Relaxed structures: P63/mmc Co(0001) on R3m GeTe(11-20)

10 cells of Co(0001) on 2 of GeTe(11-20), with [1-100] along [1-10-1]; the film is strained by +2.2% and −3.7% in the plane and +0.8% along its normal. The learned potential PET-MAD placed the film on the substrate, for up to three pairs of terminations. DFT then relaxed up to 6 Å on each side of the interface, with the rest of the substrate held and the rest of the film rigid, and the same atoms of each slab alone.

The interface (Co60Ge22Te22), relaxed in r2SCAN+rVV10:
104
Lattice="4.3195 0 0 0.562 12.0039 0 0 0 48" pbc="T T F"
Te 4.105 2.761 7.397
Te 4.386 8.762 7.397
Ge 4.02 0.068 7.667
Ge 4.301 6.07 7.667
Ge 2.08 2.937 9.278
Ge 2.361 8.939 9.278
Te 2.084 5.783 9.471
Te 2.365 11.785 9.471
Ge 4.233 0.078 11.743
Te 4.142 2.795 11.664
Ge 4.514 6.08 11.743
Te 4.423 8.796 11.664
Ge 2.281 2.988 13.727
Te 2.133 5.795 13.727
Ge 2.562 8.99 13.727
Te 2.414 11.797 13.727
Te 4.152 2.794 15.816
Ge 4.582 5.989 15.816
Te 4.433 8.796 15.816
Ge 4.863 11.991 15.816
Ge 2.281 2.988 17.904
Te 2.133 5.795 17.904
Ge 2.562 8.99 17.904
Te 2.414 11.797 17.904
Te 4.152 2.794 19.992
Ge 4.582 5.989 19.992
Te 4.433 8.796 19.992
Ge 4.863 11.991 19.992
Ge 2.281 2.988 22.081
Te 2.133 5.795 22.081
Ge 2.562 8.99 22.081
Te 2.414 11.797 22.081
Te 4.18 2.809 24.228
Ge 4.538 6.006 24.151
Te 4.438 8.829 24.2
Ge 4.773 11.983 24.267
Te 2.235 5.839 26.1
Ge 2.217 3.06 26.242
Ge 2.397 9.084 26.161
Te 2.358 11.828 26.295
Te 4.205 3.312 28.414
Te 4.369 8.684 28.363
Ge 4.597 11.625 28.633
Ge 1.548 6.006 28.724
Co 2.747 1.248 30.544
Co 0.654 4.82 30.541
Co 0.643 2.414 30.638
Co 2.811 3.655 30.583
Co 2.915 6.081 30.609
Co 0.777 7.3 30.576
Co 3.024 8.495 30.584
Co 0.934 9.712 30.57
Co 3.135 10.889 30.56
Co 0.573 0.09 30.686
Co 3.417 0.002 32.544
Co 3.536 2.413 32.535
Co 1.424 3.618 32.541
Co 3.62 4.81 32.546
Co 1.494 6.004 32.507
Co 1.646 8.403 32.528
Co 3.876 9.609 32.534
Co 1.346 1.22 32.602
Co 3.728 7.21 32.557
Co 1.767 10.789 32.569
Co 0.477 0.107 34.59
Co 2.701 1.309 34.605
Co 0.582 2.511 34.6
Co 2.796 3.71 34.59
Co 0.688 4.909 34.594
Co 2.9 6.109 34.582
Co 0.803 7.309 34.58
Co 3.019 8.51 34.596
Co 0.913 9.707 34.591
Co 3.138 10.914 34.6
Co 3.396 0.043 36.565
Co 1.293 1.243 36.565
Co 3.509 2.443 36.565
Co 1.405 3.644 36.565
Co 3.621 4.844 36.565
Co 1.518 6.045 36.565
Co 3.734 7.245 36.565
Co 1.63 8.445 36.565
Co 3.846 9.646 36.565
Co 1.742 10.846 36.565
Co 0.517 0.043 38.582
Co 2.733 1.243 38.582
Co 0.629 2.443 38.582
Co 2.845 3.644 38.582
Co 0.742 4.844 38.582
Co 2.958 6.045 38.582
Co 0.854 7.245 38.582
Co 3.07 8.445 38.582
Co 0.966 9.646 38.582
Co 3.182 10.846 38.582
Co 3.396 0.043 40.6
Co 1.293 1.243 40.6
Co 3.509 2.443 40.6
Co 1.405 3.644 40.6
Co 3.621 4.844 40.6
Co 1.518 6.045 40.6
Co 3.734 7.245 40.6
Co 1.63 8.445 40.6
Co 3.846 9.646 40.6
Co 1.742 10.846 40.6

The strained slab of P63/mmc Co(0001) alone (Co60), relaxed in r2SCAN+rVV10:
60
Lattice="4.3195 0 0 0.562 12.0039 0 0 0 24" pbc="T T F"
Co 0.506 0.074 7.04
Co 2.722 1.274 7.04
Co 0.619 2.475 7.04
Co 2.835 3.675 7.04
Co 0.731 4.875 7.04
Co 2.947 6.076 7.04
Co 0.844 7.276 7.04
Co 3.059 8.477 7.04
Co 0.956 9.677 7.04
Co 3.172 10.877 7.04
Co 3.422 0.029 8.977
Co 1.319 1.229 8.977
Co 3.534 2.429 8.977
Co 1.431 3.63 8.977
Co 3.647 4.83 8.977
Co 1.543 6.03 8.977
Co 3.759 7.231 8.977
Co 1.656 8.431 8.977
Co 3.872 9.632 8.977
Co 1.768 10.832 8.977
Co 0.477 0.122 11.034
Co 2.692 1.323 11.034
Co 0.589 2.523 11.034
Co 2.805 3.723 11.034
Co 0.701 4.924 11.034
Co 2.917 6.124 11.034
Co 0.814 7.325 11.034
Co 3.03 8.525 11.034
Co 0.926 9.725 11.034
Co 3.142 10.926 11.034
Co 3.399 0.059 13.009
Co 1.295 1.26 13.009
Co 3.511 2.46 13.009
Co 1.408 3.66 13.009
Co 3.624 4.861 13.009
Co 1.52 6.061 13.009
Co 3.736 7.262 13.009
Co 1.633 8.462 13.009
Co 3.849 9.662 13.009
Co 1.745 10.863 13.009
Co 0.519 0.059 15.027
Co 2.735 1.26 15.027
Co 0.632 2.46 15.027
Co 2.848 3.66 15.027
Co 0.744 4.861 15.027
Co 2.96 6.061 15.027
Co 0.857 7.262 15.027
Co 3.072 8.462 15.027
Co 0.969 9.662 15.027
Co 3.185 10.863 15.027
Co 3.399 0.059 17.044
Co 1.295 1.26 17.044
Co 3.511 2.46 17.044
Co 1.408 3.66 17.044
Co 3.624 4.861 17.044
Co 1.52 6.061 17.044
Co 3.736 7.262 17.044
Co 1.633 8.462 17.044
Co 3.849 9.662 17.044
Co 1.745 10.863 17.044
